Relaxed structures from a DFT study of SiMe2(NMe2)2 adsorbed on hydroxylated anatase TiO2(001), with 4.7 terminal OH per nm²

They can include metastable forms and reference structures, such as a clean host or a free molecule. Learned potentials proposed many of the starting structures, and made any amorphous part.

A slab (C6H30N2O78SiTi36), relaxed in r2SCAN+rVV10 with the first 63 atoms held:
153
Lattice="11.3252 0 0 0 11.3252 0 0 0 33" pbc="T T F"
H 8.209 0.358 5
H 1.219 0.565 5.51
H 5.074 3.08 5.616
O 7.602 0.597 5.709
H 11.316 2.146 5.725
O 0.296 0.587 5.818
O 3.492 0.589 5.821
H 3.692 1.567 5.768
H 7.426 2.144 5.76
O 11.254 3.138 5.788
O 4.137 3.077 5.883
O 7.269 3.125 5.881
O 0.017 5.879 6.621
O 3.733 5.895 6.627
O 7.56 5.909 6.598
O 11.28 9.149 6.622
O 3.805 9.166 6.598
O 7.571 9.197 6.658
Ti 11.31 4.165 7.205
Ti 3.755 10.856 7.22
Ti 7.536 10.867 7.233
Ti 3.772 4.221 7.28
Ti 7.527 4.213 7.252
Ti 11.322 10.812 7.269
Ti -0.001 7.499 7.414
Ti 3.772 7.538 7.405
Ti 7.549 7.511 7.417
O 9.453 11.131 7.65
O 5.666 11.151 7.643
O 1.909 3.917 7.657
O 9.411 4.004 7.693
O 5.644 4.198 7.778
O 5.663 7.532 7.775
O 9.434 7.519 7.785
O 1.884 7.566 7.78
O 1.871 10.9 7.752
O 3.765 3.738 9.233
O 7.541 3.722 9.218
O 11.323 3.737 9.187
O 7.551 11.246 9.197
O 11.315 11.25 9.237
O 3.781 11.277 9.204
O 3.774 7.502 9.328
O 7.546 7.479 9.333
O 11.324 7.494 9.337
Ti 1.874 3.714 9.639
Ti 9.431 3.734 9.633
Ti 5.655 11.305 9.639
Ti 9.438 11.298 9.65
Ti 5.659 3.75 9.663
Ti 1.887 7.501 9.727
Ti 5.658 7.518 9.728
Ti 9.437 7.51 9.728
Ti 1.89 11.271 9.658
O 1.877 1.839 10.058
O 5.665 1.846 10.059
O 9.434 1.844 10.06
O 1.883 5.615 10.093
O 5.657 5.631 10.125
O 9.435 5.617 10.103
O 1.894 9.389 10.119
O 5.66 9.404 10.093
O 9.427 9.398 10.096
O 5.629 11.288 11.619
O 9.473 11.291 11.641
O 1.909 3.721 11.659
O 5.664 3.722 11.685
O 9.373 3.723 11.656
O 1.862 7.513 11.674
O 5.651 7.521 11.698
O 9.475 7.504 11.699
O 1.865 11.293 11.664
Ti 5.669 9.413 12.026
Ti 5.638 1.841 12.078
Ti 1.881 1.865 12.092
Ti 9.41 1.863 12.07
Ti 1.882 5.611 12.085
Ti 5.666 5.593 12.112
Ti 9.425 5.588 12.113
Ti 1.838 9.413 12.055
Ti 9.513 9.41 12.059
O 3.756 9.407 12.431
O 7.576 9.401 12.4
O 3.753 1.812 12.529
O 7.53 1.755 12.462
O 11.306 1.869 12.492
O 11.319 5.532 12.504
O 3.78 5.631 12.508
O 7.533 5.658 12.546
O 0.02 9.394 12.509
O 5.667 1.657 14.02
O 9.38 1.84 14.048
O 1.895 5.984 13.979
O 9.457 9.421 14.024
O 5.677 9.466 13.96
O 1.862 1.814 14.1
O 5.632 5.7 14.11
O 9.434 5.669 14.07
O 1.88 9.4 14.072
Ti 3.802 9.427 14.312
Ti 7.586 9.391 14.286
Ti 7.538 1.428 14.444
Ti 11.305 1.566 14.448
Ti 3.779 1.473 14.523
Ti 7.545 6.006 14.543
Ti 11.321 5.957 14.47
Ti 3.777 6.066 14.463
Ti 0.05 9.395 14.559
O 11.196 11.223 14.889
O 11.173 7.636 14.989
O 7.521 7.735 15.046
O 7.552 11.083 15.034
O 3.87 7.757 15.056
O 3.787 11.093 15.081
O 3.385 4.99 15.914
O 3.935 2.461 15.989
O 7.41 2.463 15.99
H 3.794 3.447 16.048
O 0.34 5.007 15.958
O 7.585 5.06 16.032
O 11.091 2.514 16.057
H 0.149 4.033 16.085
H 7.588 4.068 16.085
H 2.426 4.967 16.106
H 6.546 2.381 16.421
H 10.196 2.5 16.419
H 2.318 8.309 16.568
H 2.161 10.808 16.554
H 9.213 10.992 16.633
H 9.048 7.821 16.726
N 0.556 9.456 16.893
H 0.681 0.247 17.135
H 0.926 7.366 17.089
C 1.446 8.311 17.22
C 1.313 10.692 17.227
H 10.162 6.9 17.707
C 9.536 7.792 17.7
C 9.417 10.881 17.698
H 9.884 0.48 18.038
Si 10.445 9.371 18.026
H 8.455 10.789 18.209
H 1.795 8.391 18.255
H 1.696 10.632 18.251
H 8.754 7.661 18.452
N 10.983 9.386 19.659
H 11.062 7.292 19.824
H 11.045 0.156 19.85
C 11.304 8.183 20.401
C 11.29 10.583 20.415
H 1.047 8.139 20.658
H 1.031 10.634 20.679
H 10.739 8.143 21.341
H 10.719 10.609 21.353

A slab (C6H30N2O78SiTi36), relaxed in r2SCAN+rVV10 with the first 63 atoms held:
153
Lattice="11.3252 0 0 0 11.3252 0 0 0 33" pbc="T T F"
H 8.209 0.358 5
H 1.219 0.565 5.51
H 5.074 3.08 5.616
O 7.602 0.597 5.709
H 11.316 2.146 5.725
O 0.296 0.587 5.818
O 3.492 0.589 5.821
H 3.692 1.567 5.768
H 7.426 2.144 5.76
O 11.254 3.138 5.788
O 4.137 3.077 5.883
O 7.269 3.125 5.881
O 0.017 5.879 6.621
O 3.733 5.895 6.627
O 7.56 5.909 6.598
O 11.28 9.149 6.622
O 3.805 9.166 6.598
O 7.571 9.197 6.658
Ti 11.31 4.165 7.205
Ti 3.755 10.856 7.22
Ti 7.536 10.867 7.233
Ti 3.772 4.221 7.28
Ti 7.527 4.213 7.252
Ti 11.322 10.812 7.269
Ti -0.001 7.499 7.414
Ti 3.772 7.538 7.405
Ti 7.549 7.511 7.417
O 9.453 11.131 7.65
O 5.666 11.151 7.643
O 1.909 3.917 7.657
O 9.411 4.004 7.693
O 5.644 4.198 7.778
O 5.663 7.532 7.775
O 9.434 7.519 7.785
O 1.884 7.566 7.78
O 1.871 10.9 7.752
O 3.765 3.738 9.233
O 7.541 3.722 9.218
O 11.323 3.737 9.187
O 7.551 11.246 9.197
O 11.315 11.25 9.237
O 3.781 11.277 9.204
O 3.774 7.502 9.328
O 7.546 7.479 9.333
O 11.324 7.494 9.337
Ti 1.874 3.714 9.639
Ti 9.431 3.734 9.633
Ti 5.655 11.305 9.639
Ti 9.438 11.298 9.65
Ti 5.659 3.75 9.663
Ti 1.887 7.501 9.727
Ti 5.658 7.518 9.728
Ti 9.437 7.51 9.728
Ti 1.89 11.271 9.658
O 1.877 1.839 10.058
O 5.665 1.846 10.059
O 9.434 1.844 10.06
O 1.883 5.615 10.093
O 5.657 5.631 10.125
O 9.435 5.617 10.103
O 1.894 9.389 10.119
O 5.66 9.404 10.093
O 9.427 9.398 10.096
O 1.906 11.284 11.64
O 5.645 11.293 11.622
O 9.427 11.298 11.635
O 1.856 3.709 11.676
O 5.691 3.717 11.696
O 9.425 3.719 11.675
O 1.89 7.507 11.674
O 5.651 7.52 11.688
O 9.437 7.513 11.684
Ti 1.901 9.402 12.04
Ti 5.645 9.413 12.032
Ti 9.428 9.416 12.024
Ti 1.896 1.844 12.088
Ti 5.652 1.848 12.092
Ti 9.431 1.873 12.079
Ti 1.896 5.602 12.113
Ti 5.654 5.605 12.137
Ti 9.43 5.608 12.123
O 0 9.394 12.415
O 7.54 9.389 12.419
O 3.774 1.833 12.524
O 7.564 1.779 12.538
O 11.301 1.778 12.53
O 3.773 5.544 12.541
O 11.316 5.573 12.548
O 3.772 9.372 12.453
O 7.552 5.599 12.568
O 1.878 1.588 14.027
O 5.663 1.598 14.039
O 1.871 6.073 13.992
O 1.88 9.483 13.997
O 5.662 9.496 13.987
O 9.431 9.483 13.964
O 9.435 1.818 14.147
O 5.667 5.972 14.059
O 9.442 5.956 14.05
Ti 7.543 9.448 14.335
Ti 11.32 9.458 14.32
Ti 3.773 9.435 14.393
Ti 3.77 1.424 14.516
Ti 7.554 1.452 14.497
Ti 11.308 1.451 14.483
Ti 0.003 6.142 14.487
Ti 3.764 6.125 14.53
Ti 7.55 6.131 14.533
O 11.3 7.847 15.14
O 7.585 11.114 15.125
O 11.28 11.116 15.122
O 7.563 7.844 15.156
O 3.773 7.859 15.24
O 3.769 11.085 15.2
O 3.62 5.028 15.819
O 3.742 2.536 15.912
O 0.33 2.564 15.946
H 3.713 3.565 15.852
O 0.102 5.127 15.944
O 7.261 2.562 15.963
H 0.094 4.128 15.956
H 7.561 4.128 16.021
O 7.591 5.123 15.983
H 1.286 2.554 16.116
H 6.327 2.569 16.22
H 1.503 8.068 16.901
H 2.529 5.492 17.208
H 10.515 7.533 17.36
H 9.592 6.047 17.539
C 1.746 8.259 17.947
H 2.653 3.341 18.036
H 2.801 8.539 17.993
H 4.511 4.859 18.077
C 10.074 6.858 18.09
H 0.985 3.961 18.184
N 2.491 5.433 18.25
H 1.155 9.115 18.28
H 4.266 6.576 18.399
C 2.006 4.059 18.544
C 3.922 5.574 18.648
H 9.305 7.402 18.653
N 11.087 6.344 19.009
Si 1.393 6.784 18.992
H 10.135 4.508 19.432
H 2.042 3.886 19.62
H 4.021 5.393 19.716
C 10.532 5.39 19.95
H 9.707 5.841 20.515
H 11.283 5.054 20.667
C 2.043 6.896 20.737
H 3.03 7.361 20.771
H 2.113 5.933 21.247
H 1.361 7.521 21.318

A slab (C6H30N2O78SiTi36), relaxed in r2SCAN+rVV10 with the first 63 atoms held:
153
Lattice="11.3252 0 0 0 11.3252 0 0 0 33" pbc="T T F"
H 8.209 0.358 5
H 1.219 0.565 5.51
H 5.074 3.08 5.616
O 7.602 0.597 5.709
H 11.316 2.146 5.725
O 0.296 0.587 5.818
O 3.492 0.589 5.821
H 3.692 1.567 5.768
H 7.426 2.144 5.76
O 11.254 3.138 5.788
O 4.137 3.077 5.883
O 7.269 3.125 5.881
O 0.017 5.879 6.621
O 3.733 5.895 6.627
O 7.56 5.909 6.598
O 11.28 9.149 6.622
O 3.805 9.166 6.598
O 7.571 9.197 6.658
Ti 11.31 4.165 7.205
Ti 3.755 10.856 7.22
Ti 7.536 10.867 7.233
Ti 3.772 4.221 7.28
Ti 7.527 4.213 7.252
Ti 11.322 10.812 7.269
Ti -0.001 7.499 7.414
Ti 3.772 7.538 7.405
Ti 7.549 7.511 7.417
O 9.453 11.131 7.65
O 5.666 11.151 7.643
O 1.909 3.917 7.657
O 9.411 4.004 7.693
O 5.644 4.198 7.778
O 5.663 7.532 7.775
O 9.434 7.519 7.785
O 1.884 7.566 7.78
O 1.871 10.9 7.752
O 3.765 3.738 9.233
O 7.541 3.722 9.218
O 11.323 3.737 9.187
O 7.551 11.246 9.197
O 11.315 11.25 9.237
O 3.781 11.277 9.204
O 3.774 7.502 9.328
O 7.546 7.479 9.333
O 11.324 7.494 9.337
Ti 1.874 3.714 9.639
Ti 9.431 3.734 9.633
Ti 5.655 11.305 9.639
Ti 9.438 11.298 9.65
Ti 5.659 3.75 9.663
Ti 1.887 7.501 9.727
Ti 5.658 7.518 9.728
Ti 9.437 7.51 9.728
Ti 1.89 11.271 9.658
O 1.877 1.839 10.058
O 5.665 1.846 10.059
O 9.434 1.844 10.06
O 1.883 5.615 10.093
O 5.657 5.631 10.125
O 9.435 5.617 10.103
O 1.894 9.389 10.119
O 5.66 9.404 10.093
O 9.427 9.398 10.096
O 5.628 11.288 11.617
O 9.475 11.291 11.641
O 1.908 3.721 11.659
O 5.665 3.722 11.686
O 9.374 3.723 11.656
O 1.862 7.513 11.674
O 5.653 7.521 11.699
O 9.473 7.505 11.699
O 1.866 11.293 11.664
Ti 5.67 9.412 12.026
Ti 5.639 1.838 12.076
Ti 1.881 1.865 12.092
Ti 9.412 1.863 12.071
Ti 1.881 5.611 12.085
Ti 5.667 5.591 12.112
Ti 9.424 5.588 12.113
Ti 1.838 9.412 12.056
Ti 9.513 9.41 12.059
O 3.756 9.406 12.432
O 7.577 9.407 12.401
O 3.752 1.816 12.527
O 7.532 1.756 12.464
O 11.307 1.868 12.494
O 11.319 5.533 12.504
O 3.78 5.633 12.508
O 7.532 5.657 12.545
O 0.021 9.395 12.509
O 5.666 1.631 14.012
O 1.894 5.983 13.979
O 9.458 9.418 14.023
O 5.678 9.473 13.96
O 1.863 1.812 14.1
O 9.381 1.843 14.054
O 5.632 5.694 14.111
O 9.433 5.668 14.069
O 1.88 9.396 14.072
Ti 3.803 9.427 14.311
Ti 7.586 9.396 14.287
Ti 7.539 1.427 14.446
Ti 3.78 1.471 14.518
Ti 11.306 1.563 14.451
Ti 7.544 6.006 14.543
Ti 11.32 5.956 14.469
Ti 3.778 6.064 14.462
Ti 0.049 9.392 14.559
O 11.196 11.221 14.893
O 11.169 7.635 14.988
O 7.515 7.736 15.038
O 7.566 11.082 15.046
O 3.873 7.755 15.056
O 3.783 11.092 15.081
O 3.385 4.989 15.913
O 3.959 2.467 15.978
O 7.362 2.475 15.974
H 3.803 3.452 16.038
O 0.335 5.005 15.957
O 7.588 5.068 16.038
O 11.111 2.507 16.064
H 0.149 4.03 16.085
H 7.58 4.077 16.09
H 2.426 4.965 16.106
H 6.471 2.42 16.356
H 10.228 2.475 16.453
H 2.277 8.243 16.548
H 2.204 10.751 16.561
H 9.006 7.909 16.706
H 9.238 11.067 16.682
N 0.557 9.448 16.894
H 0.739 0.237 17.111
H 0.872 7.351 17.12
C 1.422 8.283 17.22
C 1.344 10.666 17.223
H 10.077 6.942 17.689
C 9.484 7.858 17.684
C 9.474 10.949 17.74
Si 10.45 9.397 18.033
H 9.994 0.526 18.066
H 1.797 8.37 18.245
H 1.712 10.609 18.253
H 8.528 10.896 18.285
H 8.692 7.75 18.429
N 10.993 9.359 19.664
H 10.994 7.26 19.787
H 11.129 0.121 19.898
C 11.276 8.13 20.378
C 0.028 10.528 20.44
H 1.019 8.04 20.623
H 1.099 10.538 20.687
H 10.719 8.092 21.323
H 10.799 10.552 21.387

A slab (C6H30N2O78SiTi36), relaxed in r2SCAN+rVV10 with the first 63 atoms held:
153
Lattice="11.3252 0 0 0 11.3252 0 0 0 33" pbc="T T F"
H 8.209 0.358 5
H 1.219 0.565 5.51
H 5.074 3.08 5.616
O 7.602 0.597 5.709
H 11.316 2.146 5.725
O 0.296 0.587 5.818
O 3.492 0.589 5.821
H 3.692 1.567 5.768
H 7.426 2.144 5.76
O 11.254 3.138 5.788
O 4.137 3.077 5.883
O 7.269 3.125 5.881
O 0.017 5.879 6.621
O 3.733 5.895 6.627
O 7.56 5.909 6.598
O 11.28 9.149 6.622
O 3.805 9.166 6.598
O 7.571 9.197 6.658
Ti 11.31 4.165 7.205
Ti 3.755 10.856 7.22
Ti 7.536 10.867 7.233
Ti 3.772 4.221 7.28
Ti 7.527 4.213 7.252
Ti 11.322 10.812 7.269
Ti -0.001 7.499 7.414
Ti 3.772 7.538 7.405
Ti 7.549 7.511 7.417
O 9.453 11.131 7.65
O 5.666 11.151 7.643
O 1.909 3.917 7.657
O 9.411 4.004 7.693
O 5.644 4.198 7.778
O 5.663 7.532 7.775
O 9.434 7.519 7.785
O 1.884 7.566 7.78
O 1.871 10.9 7.752
O 3.765 3.738 9.233
O 7.541 3.722 9.218
O 11.323 3.737 9.187
O 7.551 11.246 9.197
O 11.315 11.25 9.237
O 3.781 11.277 9.204
O 3.774 7.502 9.328
O 7.546 7.479 9.333
O 11.324 7.494 9.337
Ti 1.874 3.714 9.639
Ti 9.431 3.734 9.633
Ti 5.655 11.305 9.639
Ti 9.438 11.298 9.65
Ti 5.659 3.75 9.663
Ti 1.887 7.501 9.727
Ti 5.658 7.518 9.728
Ti 9.437 7.51 9.728
Ti 1.89 11.271 9.658
O 1.877 1.839 10.058
O 5.665 1.846 10.059
O 9.434 1.844 10.06
O 1.883 5.615 10.093
O 5.657 5.631 10.125
O 9.435 5.617 10.103
O 1.894 9.389 10.119
O 5.66 9.404 10.093
O 9.427 9.398 10.096
O 5.635 11.282 11.611
O 9.475 11.292 11.647
O 1.934 3.726 11.651
O 5.672 3.719 11.691
O 9.364 3.726 11.656
O 1.877 7.51 11.669
O 5.659 7.523 11.699
O 9.449 7.502 11.693
O 1.853 11.293 11.671
Ti 5.655 9.411 12.037
Ti 5.643 1.829 12.074
Ti 1.894 1.874 12.086
Ti 9.415 1.87 12.073
Ti 1.902 5.616 12.077
Ti 5.677 5.59 12.111
Ti 9.425 5.594 12.11
Ti 1.825 9.413 12.063
Ti 9.496 9.411 12.054
O 3.749 9.409 12.446
O 7.564 9.411 12.425
O 3.762 1.801 12.52
O 7.536 1.758 12.471
O 11.313 1.906 12.473
O 0.003 5.528 12.492
O 3.797 5.634 12.506
O 0 9.35 12.483
O 7.539 5.654 12.556
O 5.666 1.54 13.998
O 1.913 5.993 13.964
O 9.456 9.375 14.03
O 5.662 9.471 13.983
O 9.387 1.849 14.06
O 1.886 1.883 14.093
O 5.644 5.731 14.112
O 9.447 5.715 14.066
O 1.856 9.344 14.06
Ti 3.763 9.414 14.334
Ti 7.558 9.39 14.314
Ti 7.545 1.409 14.445
Ti 0.004 1.588 14.418
Ti 0.02 5.922 14.444
Ti 3.779 1.447 14.518
Ti 3.788 6.072 14.461
Ti 11.321 9.345 14.544
Ti 7.557 6.022 14.551
O 11.305 11.225 14.693
O 11.266 7.594 15.043
O 7.531 7.744 15.096
O 3.845 7.754 15.097
O 3.708 11.076 15.106
O 7.608 11.069 15.076
O 0.371 4.85 15.834
O 7.278 2.474 15.943
O 3.403 4.936 15.866
O 4.039 2.447 15.968
H 3.863 3.431 16.009
H 0.157 3.886 16.026
H 2.442 4.878 16.039
O 7.596 5.044 16.016
O 11.139 2.397 16.118
H 7.547 4.052 16.06
H 6.355 2.443 16.25
H 10.277 2.367 16.549
H 1.837 7.191 16.616
H 9.945 11.254 16.555
H 1.062 0.15 16.742
H 9.2 7.497 16.886
N 11.298 9.652 16.878
H 2.064 10.032 16.935
H 9.187 9.754 17.095
C 10.06 10.396 17.214
C 1.133 10.509 17.236
H 10.22 6.134 17.282
C 9.877 7.104 17.644
C 1.681 7.356 17.68
H 2.535 7.929 18.041
Si 0.04 8.168 17.972
H 1.698 6.384 18.177
H 10.095 10.752 18.249
H 1.158 10.685 18.318
H 9.301 6.924 18.552
N 11.302 8.691 19.616
H 9.199 8.785 19.687
H 2.057 8.758 19.924
C 10.066 8.988 20.313
C 1.129 8.995 20.439
H 10.02 10.043 20.617
H 1.16 10.058 20.72
H 9.975 8.383 21.225
H 1.105 8.414 21.37

A slab (C6H30N2O78SiTi36), relaxed in r2SCAN+rVV10 with the first 63 atoms held:
153
Lattice="11.3252 0 0 0 11.3252 0 0 0 33" pbc="T T F"
H 8.209 0.358 5
H 1.219 0.565 5.51
H 5.074 3.08 5.616
O 7.602 0.597 5.709
H 11.316 2.146 5.725
O 0.296 0.587 5.818
O 3.492 0.589 5.821
H 3.692 1.567 5.768
H 7.426 2.144 5.76
O 11.254 3.138 5.788
O 4.137 3.077 5.883
O 7.269 3.125 5.881
O 0.017 5.879 6.621
O 3.733 5.895 6.627
O 7.56 5.909 6.598
O 11.28 9.149 6.622
O 3.805 9.166 6.598
O 7.571 9.197 6.658
Ti 11.31 4.165 7.205
Ti 3.755 10.856 7.22
Ti 7.536 10.867 7.233
Ti 3.772 4.221 7.28
Ti 7.527 4.213 7.252
Ti 11.322 10.812 7.269
Ti -0.001 7.499 7.414
Ti 3.772 7.538 7.405
Ti 7.549 7.511 7.417
O 9.453 11.131 7.65
O 5.666 11.151 7.643
O 1.909 3.917 7.657
O 9.411 4.004 7.693
O 5.644 4.198 7.778
O 5.663 7.532 7.775
O 9.434 7.519 7.785
O 1.884 7.566 7.78
O 1.871 10.9 7.752
O 3.765 3.738 9.233
O 7.541 3.722 9.218
O 11.323 3.737 9.187
O 7.551 11.246 9.197
O 11.315 11.25 9.237
O 3.781 11.277 9.204
O 3.774 7.502 9.328
O 7.546 7.479 9.333
O 11.324 7.494 9.337
Ti 1.874 3.714 9.639
Ti 9.431 3.734 9.633
Ti 5.655 11.305 9.639
Ti 9.438 11.298 9.65
Ti 5.659 3.75 9.663
Ti 1.887 7.501 9.727
Ti 5.658 7.518 9.728
Ti 9.437 7.51 9.728
Ti 1.89 11.271 9.658
O 1.877 1.839 10.058
O 5.665 1.846 10.059
O 9.434 1.844 10.06
O 1.883 5.615 10.093
O 5.657 5.631 10.125
O 9.435 5.617 10.103
O 1.894 9.389 10.119
O 5.66 9.404 10.093
O 9.427 9.398 10.096
O 1.885 11.29 11.648
O 5.645 11.286 11.606
O 9.442 11.296 11.634
O 1.884 3.726 11.675
O 5.671 3.728 11.692
O 9.411 3.729 11.68
O 1.869 7.512 11.671
O 5.662 7.516 11.698
O 9.442 7.509 11.689
Ti 1.874 9.411 12.042
Ti 5.658 9.411 12.029
Ti 9.443 9.415 12.032
Ti 5.654 1.833 12.073
Ti 1.873 1.851 12.107
Ti 9.443 1.862 12.096
Ti 1.87 5.607 12.094
Ti 5.669 5.591 12.123
Ti 9.434 5.598 12.128
O 3.768 9.413 12.434
O 7.548 9.42 12.421
O 11.322 9.427 12.442
O 7.543 1.817 12.507
O 3.775 1.857 12.525
O 11.312 1.865 12.534
O 3.777 5.631 12.531
O 11.318 5.596 12.548
O 7.54 5.634 12.584
O 5.664 1.409 13.979
O 1.905 1.556 14.044
O 1.89 6.027 13.993
O 1.884 9.378 13.999
O 5.66 9.43 13.978
O 9.432 9.388 13.98
O 9.395 1.61 14.073
O 5.63 5.751 14.127
O 9.451 5.847 14.083
Ti 3.771 9.39 14.349
Ti 7.548 9.375 14.34
Ti 11.319 9.4 14.379
Ti 7.54 1.342 14.454
Ti 3.784 1.359 14.482
Ti 11.319 1.401 14.535
Ti 0.009 6.079 14.529
Ti 3.769 6.072 14.475
Ti 7.556 6.037 14.566
O 3.817 7.745 15.133
O 7.523 7.747 15.142
O 11.304 7.768 15.189
O 3.749 11.012 15.179
O 7.576 11.012 15.151
O 11.318 11.008 15.216
O 3.992 2.433 15.904
O 0.028 2.466 15.873
O 7.21 2.472 15.887
H 3.796 3.419 15.912
H 0.124 3.967 15.9
O 3.369 4.916 15.879
O 0.263 4.978 15.907
H 7.54 4.038 16.021
H 2.406 4.904 16.042
O 7.61 5.029 16.016
H 6.263 2.48 16.114
H 9.506 0.776 17.122
H 0.648 1.897 17.18
H 2.57 0.487 17.272
H 9.087 3.032 17.56
H 1.099 10.886 17.606
H 9.927 4.536 17.931
C 1.762 0.335 17.988
H 2.763 2.733 17.959
H 10.039 10.693 18.027
C 9.647 0.382 18.13
N 1 1.599 18.149
C 9.36 3.707 18.368
H 1.339 3.644 18.52
H 8.663 0.316 18.6
C 1.883 2.704 18.6
H 8.437 4.114 18.797
H 2.179 0.036 18.95
Si 10.755 1.452 19.148
N 10.131 3.007 19.393
H 2.188 2.541 19.634
H 11.122 4.715 20.156
C 10.507 3.87 20.494
H 0.241 10.949 20.582
C 11.298 0.669 20.746
H 9.614 4.289 20.974
H 0.828 1.163 21.21
H 11.069 3.323 21.251
H 10.475 0.687 21.464

A slab (C6H30N2O78SiTi36), relaxed in r2SCAN+rVV10 with the first 63 atoms held:
153
Lattice="11.3252 0 0 0 11.3252 0 0 0 33" pbc="T T F"
H 8.209 0.358 5
H 1.219 0.565 5.51
H 5.074 3.08 5.616
O 7.602 0.597 5.709
H 11.316 2.146 5.725
O 0.296 0.587 5.818
O 3.492 0.589 5.821
H 3.692 1.567 5.768
H 7.426 2.144 5.76
O 11.254 3.138 5.788
O 4.137 3.077 5.883
O 7.269 3.125 5.881
O 0.017 5.879 6.621
O 3.733 5.895 6.627
O 7.56 5.909 6.598
O 11.28 9.149 6.622
O 3.805 9.166 6.598
O 7.571 9.197 6.658
Ti 11.31 4.165 7.205
Ti 3.755 10.856 7.22
Ti 7.536 10.867 7.233
Ti 3.772 4.221 7.28
Ti 7.527 4.213 7.252
Ti 11.322 10.812 7.269
Ti -0.001 7.499 7.414
Ti 3.772 7.538 7.405
Ti 7.549 7.511 7.417
O 9.453 11.131 7.65
O 5.666 11.151 7.643
O 1.909 3.917 7.657
O 9.411 4.004 7.693
O 5.644 4.198 7.778
O 5.663 7.532 7.775
O 9.434 7.519 7.785
O 1.884 7.566 7.78
O 1.871 10.9 7.752
O 3.765 3.738 9.233
O 7.541 3.722 9.218
O 11.323 3.737 9.187
O 7.551 11.246 9.197
O 11.315 11.25 9.237
O 3.781 11.277 9.204
O 3.774 7.502 9.328
O 7.546 7.479 9.333
O 11.324 7.494 9.337
Ti 1.874 3.714 9.639
Ti 9.431 3.734 9.633
Ti 5.655 11.305 9.639
Ti 9.438 11.298 9.65
Ti 5.659 3.75 9.663
Ti 1.887 7.501 9.727
Ti 5.658 7.518 9.728
Ti 9.437 7.51 9.728
Ti 1.89 11.271 9.658
O 1.877 1.839 10.058
O 5.665 1.846 10.059
O 9.434 1.844 10.06
O 1.883 5.615 10.093
O 5.657 5.631 10.125
O 9.435 5.617 10.103
O 1.894 9.389 10.119
O 5.66 9.404 10.093
O 9.427 9.398 10.096
O 1.886 11.292 11.649
O 5.635 11.285 11.604
O 9.443 11.296 11.634
O 1.88 3.725 11.675
O 5.669 3.728 11.692
O 9.412 3.729 11.681
O 1.866 7.512 11.673
O 5.662 7.516 11.698
O 9.438 7.509 11.688
Ti 1.871 9.412 12.043
Ti 5.654 9.411 12.028
Ti 9.44 9.415 12.031
Ti 5.648 1.833 12.07
Ti 1.874 1.851 12.109
Ti 9.444 1.863 12.097
Ti 1.869 5.607 12.096
Ti 5.665 5.591 12.124
Ti 9.435 5.6 12.128
O 3.765 9.409 12.434
O 7.544 9.426 12.419
O 11.319 9.427 12.441
O 7.541 1.813 12.498
O 3.772 1.863 12.529
O 11.314 1.862 12.539
O 3.775 5.632 12.532
O 11.316 5.599 12.549
O 7.538 5.632 12.584
O 5.666 1.399 13.969
O 1.889 6.016 13.999
O 1.879 9.402 14.003
O 5.66 9.424 13.977
O 9.427 9.375 13.977
O 1.905 1.562 14.054
O 9.389 1.616 14.071
O 5.629 5.756 14.127
O 9.449 5.858 14.081
Ti 3.769 9.397 14.349
Ti 7.544 9.373 14.338
Ti 7.536 1.337 14.439
Ti 11.313 9.406 14.377
Ti 3.786 1.37 14.491
Ti 11.323 1.406 14.54
Ti 0.007 6.088 14.532
Ti 3.767 6.076 14.481
Ti 7.556 6.038 14.562
O 3.808 7.75 15.133
O 7.521 7.746 15.145
O 11.307 7.776 15.191
O 3.77 11.018 15.17
O 7.584 11.011 15.151
O 11.272 11.012 15.214
O 4.039 2.45 15.897
O 0 2.493 15.861
O 7.185 2.465 15.881
H 3.82 3.427 15.939
H 0.126 3.988 15.891
O 3.387 4.933 15.896
O 0.24 5 15.922
H 7.506 4.025 15.979
O 7.611 5.013 16.005
H 6.227 2.482 16.073
H 2.432 4.929 16.092
H 1.714 10.788 16.906
H 10.68 2.193 17.209
H 8.488 1.173 17.428
H 2.515 0.925 17.473
H 9.856 0.048 17.56
H 1.761 3.105 17.776
H 8.799 3.481 17.788
C 2.11 11.291 17.791
C 9.333 0.87 18.045
N 10.267 2.017 18.188
H 2.936 10.691 18.191
H 0.079 9.635 18.411
C 9.544 3.263 18.552
H 10.249 4.092 18.593
N 1.074 0.135 18.805
C 1.606 3.02 18.854
H 8.97 0.558 19.025
Si 0.434 1.641 19.236
H 1.239 3.982 19.216
C 0.526 10.191 19.246
H 2.577 2.835 19.317
H 9.054 3.137 19.517
H 1.315 9.561 19.674
H 11.084 10.335 20.009
C 11.097 1.639 20.976
H 10.229 0.991 21.11
H 10.809 2.646 21.283
H 0.548 1.293 21.661
